Relaxed crystal structures

PtICl (R-3m), relaxed in r2SCAN+rVV10:
{"group": "R-3m", "cell": {"a": 13.633, "c": 9.57}, "sites": [["Pt", "18h", 0.0887, 0.9113, 0.8528], ["I", "18h", 0.089, 0.911, 0.3026], ["Cl", "18f", 0.2494, 0, 0]]}

PtBrCl (Cm), relaxed in r2SCAN+rVV10:
{"group": "Cm", "cell": {"a": 7.041, "b": 3.495, "c": 6.589, "beta": 111.61}, "sites": [["Pt", "2a", 0, 0, 0], ["Cl", "2a", 0.0816, 0.5, 0.253], ["Br", "2a", 0.9115, 0.5, 0.7268]]}

Pt3BrCl5 (Cm), relaxed in r2SCAN+rVV10:
{"group": "Cm", "cell": {"a": 11.45, "b": 10.35, "c": 3.628, "beta": 101.68}, "sites": [["Pt", "4b", 0, 0.1689, 0], ["Pt", "2a", -0.0025, 0.5, -0.019], ["Br", "2a", 0.1449, 0, 0.2063], ["Cl", "2a", 0.8666, 0, 0.8423], ["Cl", "4b", 0.1341, 0.3363, 0.1572], ["Cl", "4b", 0.8628, 0.333, 0.8072]]}

PtSeCl (C2/m), relaxed in r2SCAN+rVV10:
{"group": "C2/m", "cell": {"a": 18.402, "b": 3.484, "c": 4.417, "beta": 87.19}, "sites": [["Pt", "4i", 0.1206, 0.5, 0.0628], ["Se", "4i", 0.0561, 0, 0.8328], ["Cl", "4i", 0.1897, 0, 0.283]]}

Pt2SeCl2 (Imm2), relaxed in r2SCAN+rVV10:
{"group": "Imm2", "cell": {"a": 15.794, "b": 3.426, "c": 4.081}, "sites": [["Se", "2a", 0, 0, 0.5], ["Pt", "4c", 0.5863, 0, 0.7224], ["Cl", "4c", 0.1763, 0, 0.0156]]}
